Relaxed structures from a DFT study of an adlayer of atomic I on Al-terminated Al3Ti(110)

They can include metastable forms and reference structures, such as a clean host or a free molecule. Learned potentials proposed many of the starting structures, and made any amorphous part.

A slab (Al66I10Ti18), relaxed in rev-vdW-DF2 with the first 48 atoms held:
94
Lattice="10.842 0 0 -2.7105 12.9145 0 0 0 25" pbc="T T F"
Al 1.355 2.152 6
Al 4.066 2.152 6
Al 6.776 2.152 6
Al 9.487 2.152 6
Al -1.355 6.457 6
Al 1.355 6.457 6
Al 4.066 6.457 6
Al 6.776 6.457 6
Al -1.355 10.762 6
Al 1.355 10.762 6
Al 4.066 10.762 6
Al 6.776 10.762 6
Al 0 0 7.355
Ti 2.711 0 7.355
Al 5.421 0 7.355
Ti 8.132 0 7.355
Ti 0 4.305 7.355
Al 2.71 4.305 7.355
Ti 5.421 4.305 7.355
Al 8.132 4.305 7.355
Al 0 8.61 7.355
Ti 2.711 8.61 7.355
Al 5.421 8.61 7.355
Ti 8.131 8.61 7.355
Al 1.355 2.152 8.71
Al 4.066 2.152 8.71
Al 6.776 2.152 8.71
Al 9.487 2.152 8.71
Al -1.355 6.457 8.71
Al 1.355 6.457 8.71
Al 4.066 6.457 8.71
Al 6.776 6.457 8.71
Al -1.355 10.762 8.71
Al 1.355 10.762 8.71
Al 4.066 10.762 8.71
Al 6.776 10.762 8.71
Ti 0 0 10.066
Al 2.711 0 10.066
Ti 5.421 0 10.066
Al 8.132 0 10.066
Al 0 4.305 10.066
Ti 2.71 4.305 10.066
Al 5.421 4.305 10.066
Ti 8.132 4.305 10.066
Ti 0 8.61 10.066
Al 2.711 8.61 10.066
Ti 5.421 8.61 10.066
Al 8.131 8.61 10.066
Al 4.07 10.784 11.342
Al 1.367 2.13 11.408
Al 4.082 2.135 11.377
Al 6.773 2.116 11.385
Al 9.492 2.154 11.415
Al 6.784 6.445 11.392
Al -1.327 6.478 11.38
Al 1.39 6.503 11.405
Al -1.382 10.757 11.375
Al 1.346 10.782 11.427
Al 6.773 10.772 11.371
Al 4.086 6.459 11.528
Ti 0.037 4.306 12.729
Ti 5.446 4.269 12.699
Ti 2.713 8.659 12.747
Ti 8.137 0.046 12.817
Ti 8.123 8.569 12.849
Al -0.011 0.047 12.892
Ti 2.704 0.025 12.851
Al 5.409 0.03 12.92
Al 8.164 4.264 12.926
Al 2.743 4.365 12.91
Al 0.019 8.595 12.905
Al 5.453 8.656 12.861
Al 4.004 10.751 13.933
Al -1.287 10.832 13.986
Al 6.812 10.784 13.977
Al 4.124 2.221 14.066
Al 6.812 2.204 14.112
Al 1.374 2.299 14.092
Al 1.311 6.415 14.097
Al 6.699 6.364 14.089
Al 9.412 6.396 14.059
Al 9.525 2.211 14.231
Al 1.372 10.738 14.231
Al 4.604 4.886 15.165
I 3.406 7.599 15.351
I 1.819 0.423 15.935
I 8.353 9.419 15.932
I 5.313 11.88 15.984
I 5.554 1.64 16.434
I -0.208 6.484 16.435
I 9.411 2.593 16.809
I 6.622 5.975 16.819
I 1.416 10.544 16.845
I 2.894 4.221 17.032

A slab (Al66I10Ti18), relaxed in rev-vdW-DF2 with the first 48 atoms held:
94
Lattice="10.842 0 0 -2.7105 12.9145 0 0 0 25" pbc="T T F"
Al 1.355 2.152 6
Al 4.066 2.152 6
Al 6.776 2.152 6
Al 9.487 2.152 6
Al -1.355 6.457 6
Al 1.355 6.457 6
Al 4.066 6.457 6
Al 6.776 6.457 6
Al -1.355 10.762 6
Al 1.355 10.762 6
Al 4.066 10.762 6
Al 6.776 10.762 6
Al 0 0 7.355
Ti 2.711 0 7.355
Al 5.421 0 7.355
Ti 8.132 0 7.355
Ti 0 4.305 7.355
Al 2.71 4.305 7.355
Ti 5.421 4.305 7.355
Al 8.132 4.305 7.355
Al 0 8.61 7.355
Ti 2.711 8.61 7.355
Al 5.421 8.61 7.355
Ti 8.131 8.61 7.355
Al 1.355 2.152 8.71
Al 4.066 2.152 8.71
Al 6.776 2.152 8.71
Al 9.487 2.152 8.71
Al -1.355 6.457 8.71
Al 1.355 6.457 8.71
Al 4.066 6.457 8.71
Al 6.776 6.457 8.71
Al -1.355 10.762 8.71
Al 1.355 10.762 8.71
Al 4.066 10.762 8.71
Al 6.776 10.762 8.71
Ti 0 0 10.066
Al 2.711 0 10.066
Ti 5.421 0 10.066
Al 8.132 0 10.066
Al 0 4.305 10.066
Ti 2.71 4.305 10.066
Al 5.421 4.305 10.066
Ti 8.132 4.305 10.066
Ti 0 8.61 10.066
Al 2.711 8.61 10.066
Ti 5.421 8.61 10.066
Al 8.131 8.61 10.066
Al 9.485 2.132 11.342
Al -1.358 10.779 11.349
Al 1.372 2.139 11.419
Al 6.774 2.141 11.374
Al 4.087 2.161 11.359
Al 1.33 6.414 11.405
Al 4.05 6.44 11.38
Al 6.777 6.473 11.417
Al 1.33 10.764 11.39
Al 4.048 10.773 11.408
Al 6.778 10.785 11.394
Al 9.468 6.474 11.519
Ti 0.009 4.266 12.736
Ti 2.697 8.597 12.723
Ti 2.716 0 12.818
Ti 5.435 4.336 12.846
Ti 8.115 8.659 12.754
Ti 5.431 12.885 12.804
Al 8.107 4.239 12.853
Al 2.702 4.333 12.895
Al 0.003 8.598 12.909
Al -2.707 12.911 12.916
Al 2.722 12.873 12.94
Al 5.408 8.678 12.96
Al 9.566 2.177 13.939
Al -1.418 10.693 13.922
Al 4.001 2.084 13.956
Al 6.772 2.121 13.996
Al 1.454 10.656 14.04
Al 1.422 6.535 14.116
Al 4.184 6.507 14.066
Al 6.931 6.541 14.123
Al 6.766 10.786 14.144
Al 1.356 2.195 14.211
Al 4.078 10.778 14.186
I -0.689 5.361 15.243
Al 8.476 8.478 15.51
I -0.057 12.028 15.804
I 5.177 3.397 15.949
I 8.334 1.086 16.053
I 2.912 6.468 16.44
I 3.399 10.638 16.716
I 1.33 2.386 16.838
I 7.18 10.606 16.813
I 6.86 6.615 16.879
I -0.427 8.479 17.26

A slab (Al66I12Ti18), relaxed in rev-vdW-DF2 with the first 48 atoms held:
96
Lattice="10.842 0 0 -2.7105 12.9145 0 0 0 25" pbc="T T F"
Al 1.355 2.152 6
Al 4.066 2.152 6
Al 6.776 2.152 6
Al 9.487 2.152 6
Al -1.355 6.457 6
Al 1.355 6.457 6
Al 4.066 6.457 6
Al 6.776 6.457 6
Al -1.355 10.762 6
Al 1.355 10.762 6
Al 4.066 10.762 6
Al 6.776 10.762 6
Al 0 0 7.355
Ti 2.711 0 7.355
Al 5.421 0 7.355
Ti 8.132 0 7.355
Ti 0 4.305 7.355
Al 2.71 4.305 7.355
Ti 5.421 4.305 7.355
Al 8.132 4.305 7.355
Al 0 8.61 7.355
Ti 2.711 8.61 7.355
Al 5.421 8.61 7.355
Ti 8.131 8.61 7.355
Al 1.355 2.152 8.71
Al 4.066 2.152 8.71
Al 6.776 2.152 8.71
Al 9.487 2.152 8.71
Al -1.355 6.457 8.71
Al 1.355 6.457 8.71
Al 4.066 6.457 8.71
Al 6.776 6.457 8.71
Al -1.355 10.762 8.71
Al 1.355 10.762 8.71
Al 4.066 10.762 8.71
Al 6.776 10.762 8.71
Ti 0 0 10.066
Al 2.711 0 10.066
Ti 5.421 0 10.066
Al 8.132 0 10.066
Al 0 4.305 10.066
Ti 2.71 4.305 10.066
Al 5.421 4.305 10.066
Ti 8.132 4.305 10.066
Ti 0 8.61 10.066
Al 2.711 8.61 10.066
Ti 5.421 8.61 10.066
Al 8.131 8.61 10.066
Al 9.476 2.115 11.331
Al -1.346 10.794 11.344
Al 1.345 10.792 11.341
Al 1.334 2.109 11.405
Al 4.075 2.087 11.388
Al 6.783 2.1 11.37
Al -1.355 6.484 11.41
Al 1.345 6.486 11.399
Al 4.056 10.799 11.412
Al 6.789 10.792 11.414
Al 4.046 6.441 11.624
Al 6.778 6.449 11.576
Ti 5.404 4.158 12.719
Al 0 8.713 12.718
Ti 2.716 0.005 12.768
Ti 8.146 0.018 12.794
Al 8.128 4.125 12.758
Ti 0.007 4.31 12.816
Ti 2.672 8.679 12.789
Ti 8.173 8.664 12.804
Al 5.434 0.027 12.893
Al 2.701 4.068 12.862
Al -2.703 12.913 12.892
Al 5.419 8.776 12.998
Al 9.629 2.191 13.915
Al 1.724 6.273 13.941
Al -1.437 10.75 13.938
Al 1.458 10.774 13.931
Al 6.66 2.201 14.038
Al 9.083 6.267 13.969
Al 4.043 2.074 14.198
Al 4.092 10.893 14.216
Al 6.776 10.887 14.22
Al 1.378 1.998 14.25
Al 6.747 5.143 14.847
Al 4.093 5.227 14.85
I 5.489 7.568 15.582
I 1.927 8.258 15.644
I -0.051 4.98 15.652
I 8.975 8.245 15.695
I 8.243 1.109 15.816
I 0.014 11.76 15.877
I 4.74 1.726 16.69
I 3.63 11.043 16.823
I 7.276 11.055 16.834
I 0.936 1.817 16.856
I 7.452 4.67 17.282
I 3.281 5.104 17.309

A slab (Al66I12Ti18), relaxed in rev-vdW-DF2 with the first 48 atoms held:
96
Lattice="10.842 0 0 -2.7105 12.9145 0 0 0 25" pbc="T T F"
Al 1.355 2.152 6
Al 4.066 2.152 6
Al 6.776 2.152 6
Al 9.487 2.152 6
Al -1.355 6.457 6
Al 1.355 6.457 6
Al 4.066 6.457 6
Al 6.776 6.457 6
Al -1.355 10.762 6
Al 1.355 10.762 6
Al 4.066 10.762 6
Al 6.776 10.762 6
Al 0 0 7.355
Ti 2.711 0 7.355
Al 5.421 0 7.355
Ti 8.132 0 7.355
Ti 0 4.305 7.355
Al 2.71 4.305 7.355
Ti 5.421 4.305 7.355
Al 8.132 4.305 7.355
Al 0 8.61 7.355
Ti 2.711 8.61 7.355
Al 5.421 8.61 7.355
Ti 8.131 8.61 7.355
Al 1.355 2.152 8.71
Al 4.066 2.152 8.71
Al 6.776 2.152 8.71
Al 9.487 2.152 8.71
Al -1.355 6.457 8.71
Al 1.355 6.457 8.71
Al 4.066 6.457 8.71
Al 6.776 6.457 8.71
Al -1.355 10.762 8.71
Al 1.355 10.762 8.71
Al 4.066 10.762 8.71
Al 6.776 10.762 8.71
Ti 0 0 10.066
Al 2.711 0 10.066
Ti 5.421 0 10.066
Al 8.132 0 10.066
Al 0 4.305 10.066
Ti 2.71 4.305 10.066
Al 5.421 4.305 10.066
Ti 8.132 4.305 10.066
Ti 0 8.61 10.066
Al 2.711 8.61 10.066
Ti 5.421 8.61 10.066
Al 8.131 8.61 10.066
Al -1.343 6.435 11.349
Al 1.367 2.186 11.41
Al 4.088 2.189 11.366
Al 9.467 2.182 11.392
Al 1.329 6.449 11.361
Al 6.776 6.439 11.4
Al 4.045 6.459 11.413
Al -1.346 10.729 11.405
Al 1.353 10.76 11.393
Al 4.093 10.761 11.386
Al 6.774 2.184 11.512
Al 6.797 10.741 11.617
Ti 5.377 4.328 12.746
Al 0.017 8.586 12.739
Ti 2.701 0.004 12.826
Ti 8.136 0.062 12.77
Ti -0.032 4.306 12.785
Ti 2.71 8.621 12.819
Ti 8.16 8.55 12.78
Al 5.435 0.109 12.867
Al -0.008 0.177 12.884
Al 2.677 4.318 12.89
Al 8.103 4.313 12.86
Al 5.415 8.45 12.973
Al 9.397 6.497 13.93
Al 3.855 2.119 13.953
Al 1.448 6.547 13.963
Al 1.512 10.777 14.007
Al -1.668 10.934 13.967
Al 4.238 10.882 14.012
Al 9.371 2.197 14.128
Al 1.247 2.271 14.213
Al 4.074 6.335 14.214
Al 6.756 6.365 14.191
Al 6.692 11.894 14.931
Al 7.133 0.828 15.122
I 5.645 3.196 15.421
I 8.874 8.975 15.666
I 0.124 12.238 15.714
I -0.006 5.392 15.819
I 1.824 8.878 15.877
I 5.347 9.682 16.097
I 1.977 2.543 16.747
I 8.905 2.588 16.728
I 3.632 6.035 16.801
I 7.246 6.154 16.805
I 7.704 12.242 17.311
I 3.418 12.794 17.316

A slab (Al66I12Ti18), relaxed in rev-vdW-DF2 with the first 48 atoms held:
96
Lattice="10.842 0 0 -2.7105 12.9145 0 0 0 25" pbc="T T F"
Al 1.355 2.152 6
Al 4.066 2.152 6
Al 6.776 2.152 6
Al 9.487 2.152 6
Al -1.355 6.457 6
Al 1.355 6.457 6
Al 4.066 6.457 6
Al 6.776 6.457 6
Al -1.355 10.762 6
Al 1.355 10.762 6
Al 4.066 10.762 6
Al 6.776 10.762 6
Al 0 0 7.355
Ti 2.711 0 7.355
Al 5.421 0 7.355
Ti 8.132 0 7.355
Ti 0 4.305 7.355
Al 2.71 4.305 7.355
Ti 5.421 4.305 7.355
Al 8.132 4.305 7.355
Al 0 8.61 7.355
Ti 2.711 8.61 7.355
Al 5.421 8.61 7.355
Ti 8.131 8.61 7.355
Al 1.355 2.152 8.71
Al 4.066 2.152 8.71
Al 6.776 2.152 8.71
Al 9.487 2.152 8.71
Al -1.355 6.457 8.71
Al 1.355 6.457 8.71
Al 4.066 6.457 8.71
Al 6.776 6.457 8.71
Al -1.355 10.762 8.71
Al 1.355 10.762 8.71
Al 4.066 10.762 8.71
Al 6.776 10.762 8.71
Ti 0 0 10.066
Al 2.711 0 10.066
Ti 5.421 0 10.066
Al 8.132 0 10.066
Al 0 4.305 10.066
Ti 2.71 4.305 10.066
Al 5.421 4.305 10.066
Ti 8.132 4.305 10.066
Ti 0 8.61 10.066
Al 2.711 8.61 10.066
Ti 5.421 8.61 10.066
Al 8.131 8.61 10.066
Al 1.364 2.166 11.426
Al 4.079 2.171 11.359
Al 6.764 2.156 11.371
Al 9.477 2.169 11.425
Al 1.342 6.439 11.36
Al 4.057 6.443 11.426
Al 6.786 6.441 11.424
Al -1.342 6.453 11.371
Al -1.362 10.748 11.412
Al 1.355 10.762 11.378
Al 4.073 10.777 11.412
Al 6.776 10.762 11.449
Al 5.411 0.057 12.732
Al 0.011 8.553 12.732
Ti 0.004 4.296 12.798
Ti 5.418 4.313 12.798
Ti 2.707 8.62 12.841
Ti 8.143 8.625 12.827
Ti 0.004 12.904 12.841
Ti 5.41 12.9 12.827
Al 2.711 4.305 12.923
Al 8.132 4.305 12.92
Al -0.018 0.142 12.981
Al 5.44 8.467 12.98
Al 3.963 2.081 13.959
Al 6.871 2.098 13.97
Al 1.459 6.529 13.959
Al 9.394 6.512 13.97
Al 1.356 10.762 14.017
Al 4.108 10.626 14.106
Al -1.396 10.897 14.106
Al 9.502 2.239 14.24
Al 6.762 6.37 14.24
Al 6.777 10.762 14.223
Al 1.347 2.252 14.259
Al 4.075 6.358 14.259
I -1.72 8.794 15.744
I 4.434 12.729 15.744
I 5.384 3.241 15.816
I 0.038 5.367 15.816
I 1.893 8.943 15.909
I 0.819 12.58 15.908
I 5.487 9.409 16.305
I 8.069 12.112 16.306
I 8.972 2.538 16.836
I 7.294 6.069 16.835
I 1.829 2.523 16.875
I 3.595 6.086 16.874

A slab (Al66I12Ti18), relaxed in rev-vdW-DF2 with the first 48 atoms held:
96
Lattice="10.842 0 0 -2.7105 12.9145 0 0 0 25" pbc="T T F"
Al 1.355 2.152 6
Al 4.066 2.152 6
Al 6.776 2.152 6
Al 9.487 2.152 6
Al -1.355 6.457 6
Al 1.355 6.457 6
Al 4.066 6.457 6
Al 6.776 6.457 6
Al -1.355 10.762 6
Al 1.355 10.762 6
Al 4.066 10.762 6
Al 6.776 10.762 6
Al 0 0 7.355
Ti 2.711 0 7.355
Al 5.421 0 7.355
Ti 8.132 0 7.355
Ti 0 4.305 7.355
Al 2.71 4.305 7.355
Ti 5.421 4.305 7.355
Al 8.132 4.305 7.355
Al 0 8.61 7.355
Ti 2.711 8.61 7.355
Al 5.421 8.61 7.355
Ti 8.131 8.61 7.355
Al 1.355 2.152 8.71
Al 4.066 2.152 8.71
Al 6.776 2.152 8.71
Al 9.487 2.152 8.71
Al -1.355 6.457 8.71
Al 1.355 6.457 8.71
Al 4.066 6.457 8.71
Al 6.776 6.457 8.71
Al -1.355 10.762 8.71
Al 1.355 10.762 8.71
Al 4.066 10.762 8.71
Al 6.776 10.762 8.71
Ti 0 0 10.066
Al 2.711 0 10.066
Ti 5.421 0 10.066
Al 8.132 0 10.066
Al 0 4.305 10.066
Ti 2.71 4.305 10.066
Al 5.421 4.305 10.066
Ti 8.132 4.305 10.066
Ti 0 8.61 10.066
Al 2.711 8.61 10.066
Ti 5.421 8.61 10.066
Al 8.131 8.61 10.066
Al 9.477 2.136 11.338
Al 9.466 6.465 11.329
Al 1.338 2.121 11.414
Al 4.082 2.12 11.401
Al 6.804 2.145 11.384
Al 1.334 6.49 11.426
Al -1.33 10.806 11.351
Al 1.35 10.769 11.373
Al 6.82 10.813 11.399
Al 4.062 6.421 11.541
Al 4.063 10.776 11.484
Al 6.798 6.436 11.595
Al 5.588 8.713 12.703
Ti 8.221 8.672 12.728
Ti 2.714 0.01 12.804
Ti 8.146 0.004 12.836
Ti 5.459 4.243 12.758
Ti 0.01 4.294 12.81
Al 8.177 4.284 12.787
Al 0 8.663 12.768
Al 0.018 0.004 12.901
Al 5.41 0.105 12.871
Al 2.704 4.118 12.865
Ti 2.725 8.636 12.89
Al 9.615 2.21 13.916
Al -1.326 6.442 13.868
Al 6.679 2.228 14.037
Al 1.614 6.312 14.025
Al -1.423 10.699 13.956
Al 1.509 10.807 13.966
Al 4.046 2.157 14.205
Al 6.789 10.876 14.189
Al 1.365 2.045 14.257
Al 4.047 11.284 14.535
Al 4.081 5.449 14.719
Al 6.741 5.051 14.986
I 4.508 8.409 15.1
I 7.894 7.652 15.485
I -0.08 4.985 15.776
I 1.09 8.432 15.78
I -0.022 11.972 15.783
I 8.261 1.165 15.878
I 4.659 1.932 16.716
I 7.276 10.914 16.806
I 0.926 1.874 16.9
I 3.474 11.275 17.111
I 3.477 5.59 17.229
I 7.407 4.552 17.438
